Relaxed point defects in Sc2Hf2HgN3 (P63/mmc)

Each is one defect in a periodic cell, named by the atoms that it adds and removes. Nearby atoms may have rearranged, and its site needn't be the most stable one. Unless it was free, the lattice is the bulk crystal's, which may come from another functional.

One N vacancy (Hf28Hg14N41Sc28), relaxed in LDA:
111
Lattice="-7.9355 -2.7489 0 6.3484 -5.4979 0 0 0 24.4001" pbc="T T T"
N -3.174 -5.504 0
N -0.005 -5.501 0
N 3.18 -5.5 0
N -4.767 -2.747 0
N -1.582 -2.745 0
N 1.586 -2.743 0
Sc 1.575 -6.42 1.236
Sc -3.174 -3.665 1.246
Sc 0.001 -3.652 1.236
Sc 3.185 -3.673 1.236
Sc -1.589 -6.331 1.294
Sc -6.275 -3.706 1.294
Sc -1.659 -0.96 1.294
N -0.002 -7.329 2.587
N -4.769 -4.58 2.587
N -1.584 -4.589 2.587
N 1.587 -4.582 2.608
N 4.761 -4.584 2.587
N -3.169 -1.826 2.587
N 0.002 -1.832 2.587
Hf 0 0 3.705
Hf -3.194 -5.488 3.763
Hf 0.01 -5.497 3.758
Hf 3.168 -5.49 3.758
Hf -1.585 -2.771 3.763
Hf 1.583 -2.758 3.758
Hf -4.743 -2.736 3.763
Hg -1.589 -6.424 6.094
Hg 1.59 -6.413 6.113
Hg -6.356 -3.659 6.094
Hg -3.174 -3.665 6.115
Hg -0.001 -3.668 6.113
Hg 3.172 -3.663 6.113
Hg -1.578 -0.913 6.094
Hf -3.172 -5.499 8.458
Hf -0.001 -5.499 8.458
Hf 3.176 -5.498 8.458
Hf -4.764 -2.75 8.458
Hf -1.587 -2.746 8.458
Hf 1.587 -2.748 8.458
Hf 0 0 8.456
N 0 -7.33 9.607
N -4.76 -4.582 9.606
N -1.587 -4.58 9.606
N 1.587 -4.582 9.606
N 4.761 -4.582 9.607
N -3.176 -1.833 9.606
N 0 -1.833 9.607
Sc -1.587 -6.415 10.965
Sc 1.587 -6.414 10.965
Sc -6.349 -3.665 10.965
Sc -3.174 -3.665 10.965
Sc 0 -3.665 10.965
Sc 3.174 -3.665 10.965
Sc -1.587 -0.916 10.965
N -3.174 -5.498 12.2
N 0 -5.498 12.2
N 3.174 -5.498 12.2
N -4.761 -2.749 12.2
N -1.587 -2.749 12.2
N 1.587 -2.749 12.2
N 0 0 12.2
Sc 0 -7.331 13.435
Sc -4.761 -4.581 13.435
Sc -1.587 -4.582 13.435
Sc 1.587 -4.582 13.436
Sc 4.762 -4.582 13.435
Sc -3.174 -1.833 13.435
Sc 0 -1.832 13.435
N -1.587 -6.414 14.793
N 1.588 -6.414 14.794
N -6.348 -3.665 14.793
N -3.174 -3.665 14.794
N 0 -3.667 14.794
N 3.173 -3.664 14.794
N -1.587 -0.917 14.793
Hf -3.174 -5.499 15.942
Hf 0 -5.5 15.942
Hf 3.176 -5.497 15.942
Hf -4.763 -2.749 15.942
Hf -1.586 -2.748 15.942
Hf 1.585 -2.748 15.942
Hf 0 0 15.945
Hg -0.009 -7.334 18.306
Hg -4.759 -4.583 18.288
Hg -1.586 -4.579 18.288
Hg 1.587 -4.582 18.285
Hg 4.769 -4.588 18.306
Hg -3.177 -1.833 18.288
Hg 0.002 -1.823 18.306
Hf -3.17 -5.489 20.642
Hf -0.002 -5.476 20.637
Hf 3.156 -5.511 20.637
Hf -4.755 -2.757 20.642
Hf -1.597 -2.75 20.642
Hf 1.607 -2.758 20.637
Hf 0 0 20.695
N -1.589 -6.415 21.813
N 1.582 -6.42 21.813
N -6.348 -3.663 21.813
N -3.174 -3.665 21.792
N -0.003 -3.657 21.813
N 3.182 -3.667 21.813
N -1.585 -0.918 21.813
Sc 0.072 -7.287 23.106
Sc 4.688 -4.541 23.106
Sc 0.002 -1.916 23.106
Sc -4.773 -4.574 23.165
Sc -1.588 -4.595 23.165
Sc 1.587 -4.582 23.155
Sc -3.162 -1.827 23.165
